Relaxed structures from a DFT study of H2 adsorbed on Mo(110) precovered with 8.9 Cl per nm²

They can include metastable forms and reference structures, such as a clean host or a free molecule. Learned potentials proposed many of the starting structures, and made any amorphous part.

A slab (Cl10H2Mo64), relaxed in rev-vdW-DF2 with the first 32 atoms held:
76
Lattice="10.9074 0 0 -3.6358 10.2836 0 0 0 25" pbc="T T F"
Mo 0 0 6
Mo 2.727 0 6
Mo 5.454 0 6
Mo 8.181 0 6
Mo -0.909 2.571 6
Mo 1.818 2.571 6
Mo 4.545 2.571 6
Mo 7.272 2.571 6
Mo -1.818 5.142 6
Mo 0.909 5.142 6
Mo 3.636 5.142 6
Mo 6.363 5.142 6
Mo -2.727 7.713 6
Mo 0 7.713 6
Mo 2.727 7.713 6
Mo 5.454 7.713 6
Mo 0.909 1.285 8.226
Mo 3.636 1.285 8.226
Mo 6.363 1.285 8.226
Mo 9.089 1.285 8.226
Mo 0 3.856 8.226
Mo 2.727 3.856 8.226
Mo 5.454 3.856 8.226
Mo 8.181 3.856 8.226
Mo -0.909 6.427 8.226
Mo 1.818 6.427 8.226
Mo 4.545 6.427 8.226
Mo 7.272 6.427 8.226
Mo -1.818 8.998 8.226
Mo 0.909 8.998 8.226
Mo 3.636 8.998 8.226
Mo 6.363 8.998 8.226
Mo -0.893 2.572 10.428
Mo 7.285 2.562 10.445
Mo -1.816 5.141 10.438
Mo 3.62 5.153 10.416
Mo 0.013 7.704 10.396
Mo 1.819 10.282 10.438
Mo 4.549 10.268 10.428
Mo 2.708 0.025 10.503
Mo 10.893 0.01 10.518
Mo 1.817 2.565 10.478
Mo 4.545 2.561 10.491
Mo 6.373 5.145 10.491
Mo 0.927 5.163 10.467
Mo 2.713 7.689 10.467
Mo 5.459 7.715 10.478
Mo 8.151 7.723 10.503
Mo -0.039 3.811 12.499
Mo 3.666 9.05 12.499
Mo 3.659 1.268 12.62
Mo 9.096 1.281 12.628
Mo 5.4 3.894 12.565
Mo 7.296 6.411 12.62
Mo -0.891 6.473 12.645
Mo -1.77 8.964 12.551
Mo 0.872 8.966 12.645
Mo 6.4 1.33 12.659
Mo 8.151 3.805 12.659
Mo 2.769 3.877 12.673
Mo 1.814 6.43 12.66
Mo 4.539 6.38 12.673
Mo 0.862 1.311 12.871
Mo 6.322 9.034 12.872
Cl 4.967 0.259 14.539
Cl 8.683 5.514 14.539
Cl 2.539 2.267 14.598
Cl -0.625 2.486 14.597
Cl 6.531 3.095 14.608
Cl 3.076 5.538 14.621
Cl 5.981 7.134 14.596
Cl 0.508 7.353 14.606
Cl 4.718 10.045 14.596
Cl -2.801 9.694 14.659
H 6.37 9.149 17.392
H 6.135 8.749 17.983

A slab (Cl10H2Mo64), relaxed in rev-vdW-DF2 with the first 32 atoms held:
76
Lattice="10.9074 0 0 -3.6358 10.2836 0 0 0 25" pbc="T T F"
Mo 0 0 6
Mo 2.727 0 6
Mo 5.454 0 6
Mo 8.181 0 6
Mo -0.909 2.571 6
Mo 1.818 2.571 6
Mo 4.545 2.571 6
Mo 7.272 2.571 6
Mo -1.818 5.142 6
Mo 0.909 5.142 6
Mo 3.636 5.142 6
Mo 6.363 5.142 6
Mo -2.727 7.713 6
Mo 0 7.713 6
Mo 2.727 7.713 6
Mo 5.454 7.713 6
Mo 0.909 1.285 8.226
Mo 3.636 1.285 8.226
Mo 6.363 1.285 8.226
Mo 9.089 1.285 8.226
Mo 0 3.856 8.226
Mo 2.727 3.856 8.226
Mo 5.454 3.856 8.226
Mo 8.181 3.856 8.226
Mo -0.909 6.427 8.226
Mo 1.818 6.427 8.226
Mo 4.545 6.427 8.226
Mo 7.272 6.427 8.226
Mo -1.818 8.998 8.226
Mo 0.909 8.998 8.226
Mo 3.636 8.998 8.226
Mo 6.363 8.998 8.226
Mo 0.016 0.002 10.427
Mo -0.907 2.571 10.438
Mo 4.529 2.582 10.416
Mo 0.922 5.133 10.396
Mo 2.728 7.711 10.438
Mo 5.458 7.697 10.428
Mo 4.558 10.275 10.445
Mo 1.836 2.592 10.467
Mo 7.281 2.574 10.491
Mo 3.622 5.118 10.467
Mo 6.368 5.144 10.478
Mo 9.06 5.152 10.503
Mo -0.019 7.737 10.503
Mo 8.166 7.723 10.518
Mo -0.91 10.278 10.477
Mo 1.818 10.273 10.491
Mo 0.87 1.239 12.499
Mo 4.575 6.479 12.499
Mo 6.309 1.323 12.565
Mo 8.204 3.841 12.621
Mo 0.018 3.902 12.645
Mo -0.861 6.393 12.551
Mo 1.781 6.394 12.646
Mo 0.933 8.98 12.621
Mo 6.37 8.995 12.628
Mo 9.06 1.235 12.659
Mo 3.678 1.305 12.673
Mo 5.449 3.809 12.673
Mo 2.723 3.858 12.66
Mo 3.674 9.043 12.66
Mo 7.233 6.464 12.871
Mo -1.865 9.023 12.872
Cl 9.591 2.943 14.538
Cl 2.24 7.971 14.539
Cl 7.439 0.524 14.609
Cl 3.984 2.963 14.62
Cl 6.889 4.564 14.598
Cl 1.416 4.781 14.608
Cl 5.63 7.478 14.592
Cl -0.188 9.979 14.598
Cl -3.35 10.2 14.597
Cl -1.894 7.123 14.659
H 3.798 5.37 16.827
H 4.262 5.849 17.174

A slab (Cl10H2Mo64), relaxed in rev-vdW-DF2 with the first 32 atoms held:
76
Lattice="10.9074 0 0 -3.6358 10.2836 0 0 0 25" pbc="T T F"
Mo 0 0 6
Mo 2.727 0 6
Mo 5.454 0 6
Mo 8.181 0 6
Mo -0.909 2.571 6
Mo 1.818 2.571 6
Mo 4.545 2.571 6
Mo 7.272 2.571 6
Mo -1.818 5.142 6
Mo 0.909 5.142 6
Mo 3.636 5.142 6
Mo 6.363 5.142 6
Mo -2.727 7.713 6
Mo 0 7.713 6
Mo 2.727 7.713 6
Mo 5.454 7.713 6
Mo 0.909 1.285 8.226
Mo 3.636 1.285 8.226
Mo 6.363 1.285 8.226
Mo 9.089 1.285 8.226
Mo 0 3.856 8.226
Mo 2.727 3.856 8.226
Mo 5.454 3.856 8.226
Mo 8.181 3.856 8.226
Mo -0.909 6.427 8.226
Mo 1.818 6.427 8.226
Mo 4.545 6.427 8.226
Mo 7.272 6.427 8.226
Mo -1.818 8.998 8.226
Mo 0.909 8.998 8.226
Mo 3.636 8.998 8.226
Mo 6.363 8.998 8.226
Mo 7.275 2.575 10.449
Mo -1.79 5.165 10.386
Mo 0.019 7.738 10.448
Mo 2.72 7.71 10.413
Mo 8.174 7.719 10.437
Mo -0.909 10.275 10.402
Mo 8.175 0.004 10.496
Mo 10.871 0.009 10.501
Mo 1.79 2.595 10.511
Mo 4.555 2.559 10.479
Mo 9.981 2.584 10.502
Mo 0.916 5.138 10.464
Mo 3.656 5.105 10.497
Mo 6.372 5.123 10.456
Mo 5.461 7.71 10.491
Mo 1.804 10.253 10.456
Mo -0.93 6.386 12.479
Mo 6.277 1.141 12.559
Mo 0.931 1.271 12.564
Mo 2.755 3.83 12.624
Mo 8.267 3.99 12.56
Mo 4.529 6.436 12.567
Mo 7.268 6.429 12.642
Mo 0.872 8.955 12.614
Mo 6.356 9.001 12.642
Mo 3.537 1.242 12.657
Mo 1.869 6.423 12.658
Mo 3.655 8.882 12.685
Mo -1.831 9.029 12.653
Mo 9.026 1.383 12.786
Mo 5.577 3.817 12.779
Mo 0.006 3.906 12.897
H 6.233 0.341 14.333
H 5.551 0.805 14.337
Cl 7.378 2.687 14.476
Cl 3.973 2.855 14.584
Cl 1.645 4.853 14.606
Cl -1.452 5.14 14.611
Cl 5.611 5.651 14.626
Cl 2.158 8.065 14.605
Cl 7.733 8.097 14.557
Cl 5.072 9.794 14.619
Cl -0.428 9.871 14.604
Cl -0.118 2.018 14.658

A slab (Cl10H2Mo64), relaxed in rev-vdW-DF2 with the first 32 atoms held:
76
Lattice="10.9074 0 0 -3.6358 10.2836 0 0 0 25" pbc="T T F"
Mo 0 0 6
Mo 2.727 0 6
Mo 5.454 0 6
Mo 8.181 0 6
Mo -0.909 2.571 6
Mo 1.818 2.571 6
Mo 4.545 2.571 6
Mo 7.272 2.571 6
Mo -1.818 5.142 6
Mo 0.909 5.142 6
Mo 3.636 5.142 6
Mo 6.363 5.142 6
Mo -2.727 7.713 6
Mo 0 7.713 6
Mo 2.727 7.713 6
Mo 5.454 7.713 6
Mo 0.909 1.285 8.226
Mo 3.636 1.285 8.226
Mo 6.363 1.285 8.226
Mo 9.089 1.285 8.226
Mo 0 3.856 8.226
Mo 2.727 3.856 8.226
Mo 5.454 3.856 8.226
Mo 8.181 3.856 8.226
Mo -0.909 6.427 8.226
Mo 1.818 6.427 8.226
Mo 4.545 6.427 8.226
Mo 7.272 6.427 8.226
Mo -1.818 8.998 8.226
Mo 0.909 8.998 8.226
Mo 3.636 8.998 8.226
Mo 6.363 8.998 8.226
Mo 10.894 0.009 10.445
Mo -0.913 2.587 10.428
Mo 1.817 2.573 10.438
Mo 3.623 5.151 10.396
Mo 0.016 7.702 10.417
Mo 5.452 7.713 10.438
Mo 4.529 10.282 10.428
Mo 2.727 0.01 10.49
Mo 5.454 0.006 10.478
Mo 4.564 2.546 10.503
Mo 7.286 2.561 10.518
Mo 6.393 5.132 10.503
Mo 9.084 5.139 10.478
Mo 0.923 5.165 10.467
Mo 2.709 7.692 10.467
Mo 8.171 7.71 10.491
Mo -0.03 3.805 12.5
Mo 3.675 9.044 12.499
Mo 3.613 1.303 12.621
Mo 9.083 1.291 12.627
Mo 2.763 3.888 12.646
Mo 5.406 3.89 12.551
Mo 4.527 6.383 12.645
Mo 7.247 6.443 12.621
Mo -1.765 8.961 12.565
Mo 0.872 1.242 12.657
Mo 1.822 6.424 12.66
Mo -0.904 6.475 12.673
Mo 0.866 8.978 12.673
Mo 6.391 9.048 12.657
Mo 6.41 1.26 12.873
Mo 8.22 3.821 12.872
Cl 2.305 2.311 14.541
Cl 5.861 7.34 14.54
Cl 7.897 0.084 14.597
Cl 4.735 0.305 14.597
Cl 9.824 2.811 14.596
Cl 3.129 5.5 14.606
Cl 8.563 5.721 14.599
Cl 0.563 7.315 14.619
Cl -2.9 9.761 14.607
Cl 6.439 3.16 14.659
H -1.03 9.271 17.066
H -0.532 9.075 17.592

A slab (Cl10H2Mo64), relaxed in rev-vdW-DF2 with the first 32 atoms held:
76
Lattice="10.9074 0 0 -3.6358 10.2836 0 0 0 25" pbc="T T F"
Mo 0 0 6
Mo 2.727 0 6
Mo 5.454 0 6
Mo 8.181 0 6
Mo -0.909 2.571 6
Mo 1.818 2.571 6
Mo 4.545 2.571 6
Mo 7.272 2.571 6
Mo -1.818 5.142 6
Mo 0.909 5.142 6
Mo 3.636 5.142 6
Mo 6.363 5.142 6
Mo -2.727 7.713 6
Mo 0 7.713 6
Mo 2.727 7.713 6
Mo 5.454 7.713 6
Mo 0.909 1.285 8.226
Mo 3.636 1.285 8.226
Mo 6.363 1.285 8.226
Mo 9.089 1.285 8.226
Mo 0 3.856 8.226
Mo 2.727 3.856 8.226
Mo 5.454 3.856 8.226
Mo 8.181 3.856 8.226
Mo -0.909 6.427 8.226
Mo 1.818 6.427 8.226
Mo 4.545 6.427 8.226
Mo 7.272 6.427 8.226
Mo -1.818 8.998 8.226
Mo 0.909 8.998 8.226
Mo 3.636 8.998 8.226
Mo 6.363 8.998 8.226
Mo 4.543 2.569 10.354
Mo 6.363 5.133 10.419
Mo 3.643 5.156 10.426
Mo 0.011 7.724 10.426
Mo 8.179 7.711 10.354
Mo -0.917 10.282 10.419
Mo 5.446 0.001 10.501
Mo 1.812 2.571 10.456
Mo 7.265 2.575 10.513
Mo 9.995 2.564 10.54
Mo -1.816 5.137 10.455
Mo 0.902 5.133 10.458
Mo 2.738 7.728 10.482
Mo 5.456 7.704 10.501
Mo -3.631 10.278 10.512
Mo 8.182 0.003 10.575
Mo 3.72 1.404 12.517
Mo 5.296 3.763 12.533
Mo 7.357 6.543 12.516
Mo -1.854 8.823 12.531
Mo 2.669 3.885 12.591
Mo -0.863 6.382 12.595
Mo 1.819 6.433 12.586
Mo 0.992 1.279 12.742
Mo 9.095 1.291 12.664
Mo 0.017 3.886 12.671
Mo 8.147 3.925 12.736
Mo 4.595 6.398 12.679
Mo 0.866 9.037 12.678
Mo 3.611 8.962 12.658
Mo 6.353 1.272 12.871
Mo 6.357 8.981 12.866
Cl 6.323 5.141 14.347
Cl -0.893 10.243 14.348
H 2.183 6.197 14.478
H 1.491 6.679 14.484
Cl 10.392 0.481 14.644
Cl 7.901 2.245 14.645
Cl 4.777 2.381 14.603
Cl 1.438 3.135 14.641
Cl -1.151 4.979 14.649
Cl 7.926 7.867 14.601
Cl 4.749 7.944 14.662
Cl 2.273 9.695 14.662

A slab (Cl10H2Mo64), relaxed in rev-vdW-DF2 with the first 32 atoms held:
76
Lattice="10.9074 0 0 -3.6358 10.2836 0 0 0 22.5" pbc="T T F"
Mo 0 0 6
Mo 2.727 0 6
Mo 5.454 0 6
Mo 8.181 0 6
Mo -0.909 2.571 6
Mo 1.818 2.571 6
Mo 4.545 2.571 6
Mo 7.272 2.571 6
Mo -1.818 5.142 6
Mo 0.909 5.142 6
Mo 3.636 5.142 6
Mo 6.363 5.142 6
Mo -2.727 7.713 6
Mo 0 7.713 6
Mo 2.727 7.713 6
Mo 5.454 7.713 6
Mo 0.909 1.285 8.226
Mo 3.636 1.285 8.226
Mo 6.363 1.285 8.226
Mo 9.089 1.285 8.226
Mo 0 3.856 8.226
Mo 2.727 3.856 8.226
Mo 5.454 3.856 8.226
Mo 8.181 3.856 8.226
Mo -0.909 6.427 8.226
Mo 1.818 6.427 8.226
Mo 4.545 6.427 8.226
Mo 7.272 6.427 8.226
Mo -1.818 8.998 8.226
Mo 0.909 8.998 8.226
Mo 3.636 8.998 8.226
Mo 6.363 8.998 8.226
Mo 7.272 2.551 10.445
Mo -1.804 5.162 10.396
Mo 0.029 7.748 10.442
Mo 2.721 7.714 10.408
Mo -0.904 10.277 10.402
Mo 10.868 0.008 10.502
Mo 1.789 2.597 10.505
Mo 4.541 2.569 10.459
Mo 9.983 2.578 10.49
Mo 0.912 5.135 10.46
Mo 3.644 5.119 10.497
Mo 6.375 5.134 10.461
Mo 5.487 7.699 10.509
Mo 8.178 7.715 10.451
Mo 1.806 10.269 10.473
Mo 4.545 10.282 10.483
Mo 6.333 1.265 12.535
Mo 8.177 3.884 12.543
Mo -0.929 6.404 12.452
Mo 0.934 1.264 12.553
Mo 3.549 1.254 12.645
Mo 2.729 3.847 12.627
Mo 4.52 6.442 12.561
Mo -1.828 9.043 12.643
Mo 0.896 8.975 12.626
Mo 6.37 8.998 12.623
Mo 5.49 3.845 12.7
Mo 1.863 6.432 12.653
Mo 3.628 8.91 12.651
Mo -0.086 3.889 12.828
Mo 7.32 6.361 12.801
Mo 9.036 1.347 12.853
Cl -0.098 2.018 14.649
Cl 7.573 2.579 14.585
Cl 3.98 2.857 14.581
Cl 1.548 4.84 14.584
Cl -1.646 5.306 14.574
Cl 5.62 5.671 14.633
Cl 2.164 8.046 14.605
Cl 7.718 8.183 14.578
Cl 5.033 9.763 14.592
Cl -0.4 9.892 14.586
H 6.094 0.309 14.67
H 5.623 0.887 14.837

A slab (Cl10H2Mo64), relaxed in rev-vdW-DF2 with the first 32 atoms held:
76
Lattice="10.9074 0 0 -3.6358 10.2836 0 0 0 22.5" pbc="T T F"
Mo 0 0 6
Mo 2.727 0 6
Mo 5.454 0 6
Mo 8.181 0 6
Mo -0.909 2.571 6
Mo 1.818 2.571 6
Mo 4.545 2.571 6
Mo 7.272 2.571 6
Mo -1.818 5.142 6
Mo 0.909 5.142 6
Mo 3.636 5.142 6
Mo 6.363 5.142 6
Mo -2.727 7.713 6
Mo 0 7.713 6
Mo 2.727 7.713 6
Mo 5.454 7.713 6
Mo 0.909 1.285 8.226
Mo 3.636 1.285 8.226
Mo 6.363 1.285 8.226
Mo 9.089 1.285 8.226
Mo 0 3.856 8.226
Mo 2.727 3.856 8.226
Mo 5.454 3.856 8.226
Mo 8.181 3.856 8.226
Mo -0.909 6.427 8.226
Mo 1.818 6.427 8.226
Mo 4.545 6.427 8.226
Mo 7.272 6.427 8.226
Mo -1.818 8.998 8.226
Mo 0.909 8.998 8.226
Mo 3.636 8.998 8.226
Mo 6.363 8.998 8.226
Mo 8.18 0.007 10.413
Mo 7.251 2.54 10.449
Mo 4.555 2.574 10.401
Mo 6.356 5.148 10.438
Mo 9.079 5.108 10.389
Mo 5.474 0.018 10.469
Mo -0.903 2.565 10.465
Mo 1.784 2.587 10.508
Mo 0.889 5.154 10.502
Mo 3.612 5.173 10.503
Mo -2.703 7.71 10.456
Mo 0.005 7.717 10.466
Mo 2.722 7.715 10.489
Mo 5.457 7.704 10.49
Mo -3.592 10.275 10.501
Mo -0.894 10.28 10.479
Mo 8.202 3.893 12.478
Mo 0.946 1.264 12.623
Mo 6.387 1.325 12.625
Mo 3.648 1.394 12.65
Mo 2.747 3.839 12.559
Mo -1.015 6.304 12.57
Mo 4.534 6.43 12.637
Mo 7.267 6.435 12.646
Mo 6.353 9.008 12.561
Mo 1.001 9.103 12.566
Mo 9.109 1.239 12.658
Mo 5.42 3.858 12.652
Mo 3.742 9.029 12.672
Mo 1.694 6.452 12.801
Mo -1.737 8.89 12.799
Mo -0.05 3.837 12.89
Cl -0.097 7.55 14.506
Cl 2.288 0.443 14.584
Cl 7.66 0.408 14.604
Cl -0.386 1.97 14.602
Cl 5.098 2.254 14.604
Cl 9.2 4.784 14.609
Cl 5.842 5.44 14.559
Cl 3.352 7.392 14.608
Cl 7.444 8.259 14.633
H 1.708 9.408 14.599
H 1.098 9.898 14.589
Cl 1.695 4.58 14.656

A slab (Cl10Mo64), relaxed in rev-vdW-DF2 with the first 32 atoms held:
74
Lattice="10.9074 0 0 -3.6358 10.2836 0 0 0 25" pbc="T T F"
Mo 0 0 6
Mo 2.727 0 6
Mo 5.454 0 6
Mo 8.181 0 6
Mo -0.909 2.571 6
Mo 1.818 2.571 6
Mo 4.545 2.571 6
Mo 7.272 2.571 6
Mo -1.818 5.142 6
Mo 0.909 5.142 6
Mo 3.636 5.142 6
Mo 6.363 5.142 6
Mo -2.727 7.713 6
Mo 0 7.713 6
Mo 2.727 7.713 6
Mo 5.454 7.713 6
Mo 0.909 1.285 8.226
Mo 3.636 1.285 8.226
Mo 6.363 1.285 8.226
Mo 9.089 1.285 8.226
Mo 0 3.856 8.226
Mo 2.727 3.856 8.226
Mo 5.454 3.856 8.226
Mo 8.181 3.856 8.226
Mo -0.909 6.427 8.226
Mo 1.818 6.427 8.226
Mo 4.545 6.427 8.226
Mo 7.272 6.427 8.226
Mo -1.818 8.998 8.226
Mo 0.909 8.998 8.226
Mo 3.636 8.998 8.226
Mo 6.363 8.998 8.226
Mo 0.016 0.002 10.427
Mo -0.907 2.571 10.438
Mo 4.529 2.582 10.417
Mo 0.922 5.133 10.396
Mo 2.728 7.711 10.438
Mo 5.458 7.697 10.428
Mo 4.558 10.275 10.445
Mo 1.836 2.592 10.467
Mo 7.281 2.574 10.491
Mo 3.622 5.118 10.467
Mo 6.368 5.144 10.478
Mo 9.06 5.152 10.503
Mo -0.019 7.737 10.503
Mo 8.166 7.723 10.518
Mo -0.91 10.278 10.477
Mo 1.818 10.273 10.491
Mo 0.87 1.239 12.499
Mo 4.575 6.479 12.499
Mo 6.309 1.323 12.565
Mo 8.204 3.841 12.621
Mo 0.018 3.902 12.645
Mo -0.861 6.393 12.551
Mo 1.781 6.394 12.646
Mo 0.933 8.98 12.621
Mo 6.37 8.995 12.628
Mo 9.06 1.235 12.659
Mo 3.678 1.305 12.673
Mo 5.449 3.809 12.673
Mo 2.723 3.858 12.66
Mo 3.674 9.043 12.66
Mo 7.233 6.464 12.871
Mo -1.865 9.023 12.872
Cl 9.591 2.943 14.538
Cl 2.24 7.971 14.539
Cl 7.439 0.524 14.609
Cl 3.984 2.963 14.62
Cl 6.889 4.564 14.598
Cl 1.416 4.781 14.608
Cl 5.63 7.478 14.592
Cl -0.188 9.979 14.598
Cl -3.35 10.2 14.597
Cl -1.894 7.123 14.659
